Relaxed structures: CsAu2As

In CsAu2As, every Cs atom was replaced by Na, K or Rb. Each began in the structure of CsAu2As, and the atoms and the lattice relaxed within its symmetry.

CsAu2As (Cmcm), relaxed in r2SCAN (VASP):
{"group": "Cmcm", "cell": {"a": 4.755, "b": 14.801, "c": 7.608}, "sites": [["As", "4c", 0, 0.1051, 0.75], ["Au", "4a", 0, 0, 0], ["Au", "4c", 0, 0.3544, 0.25], ["Cs", "4c", 0, 0.3612, 0.75]]}

CsAu2As (Cmcm), relaxed in PBEsol (Quantum ESPRESSO):
{"group": "Cmcm", "cell": {"a": 4.737, "b": 14.542, "c": 7.519}, "sites": [["As", "4c", 0, 0.1081, 0.75], ["Au", "4a", 0, 0, 0], ["Au", "4c", 0, 0.351, 0.25], ["Cs", "4c", 0, 0.3646, 0.75]]}

CsAu2As (Cmcm), relaxed in LDA (VASP):
{"group": "Cmcm", "cell": {"a": 4.691, "b": 14.328, "c": 7.284}, "sites": [["As", "4c", 0, 0.1125, 0.75], ["Au", "4a", 0, 0, 0], ["Au", "4c", 0, 0.346, 0.25], ["Cs", "4c", 0, 0.3664, 0.75]]}

NaAu2As (Cmcm), unstable to distortion according to a learned potential, relaxed in PBEsol (Quantum ESPRESSO):
{"group": "Cmcm", "cell": {"a": 4.721, "b": 9.775, "c": 7.351}, "sites": [["As", "4c", 0, 0.1707, 0.25], ["Au", "4a", 0, 0, 0], ["Au", "4c", 0, 0.2323, 0.75], ["Na", "4c", 0, 0.4654, 0.25]]}

KAu2As (Cmcm), relaxed in PBEsol (Quantum ESPRESSO):
{"group": "Cmcm", "cell": {"a": 4.725, "b": 13.767, "c": 6.865}, "sites": [["As", "4c", 0, 0.1268, 0.75], ["Au", "4a", 0, 0, 0], ["Au", "4c", 0, 0.3304, 0.25], ["K", "4c", 0, 0.3723, 0.75]]}

RbAu2As (Cmcm), relaxed in PBEsol (Quantum ESPRESSO):
{"group": "Cmcm", "cell": {"a": 4.734, "b": 14.05, "c": 7.298}, "sites": [["As", "4c", 0, 0.116, 0.75], ["Au", "4a", 0, 0, 0], ["Au", "4c", 0, 0.3425, 0.25], ["Rb", "4c", 0, 0.3682, 0.75]]}

RbAu2As (Cmcm), relaxed in LDA (VASP):
{"group": "Cmcm", "cell": {"a": 4.689, "b": 13.911, "c": 6.937}, "sites": [["As", "4c", 0, 0.1225, 0.75], ["Au", "4a", 0, 0, 0], ["Au", "4c", 0, 0.3355, 0.25], ["Rb", "4c", 0, 0.3706, 0.75]]}

RbAu2As (Cmcm), held on the lattice of CsAu2As, relaxed in r2SCAN (VASP):
{"group": "Cmcm", "cell": {"a": 4.755, "b": 14.797, "c": 7.609}, "sites": [["As", "4c", 0, 0.1057, 0.75], ["Au", "4a", 0, 0, 0], ["Au", "4c", 0, 0.3541, 0.25], ["Rb", "4c", 0, 0.3621, 0.75]]}

RbAu2As (Cmcm), held on the lattice of CsAu2As, relaxed in PBEsol (Quantum ESPRESSO):
{"group": "Cmcm", "cell": {"a": 4.737, "b": 14.538, "c": 7.52}, "sites": [["As", "4c", 0, 0.1083, 0.75], ["Au", "4a", 0, 0, 0], ["Au", "4c", 0, 0.3513, 0.25], ["Rb", "4c", 0, 0.3642, 0.75]]}
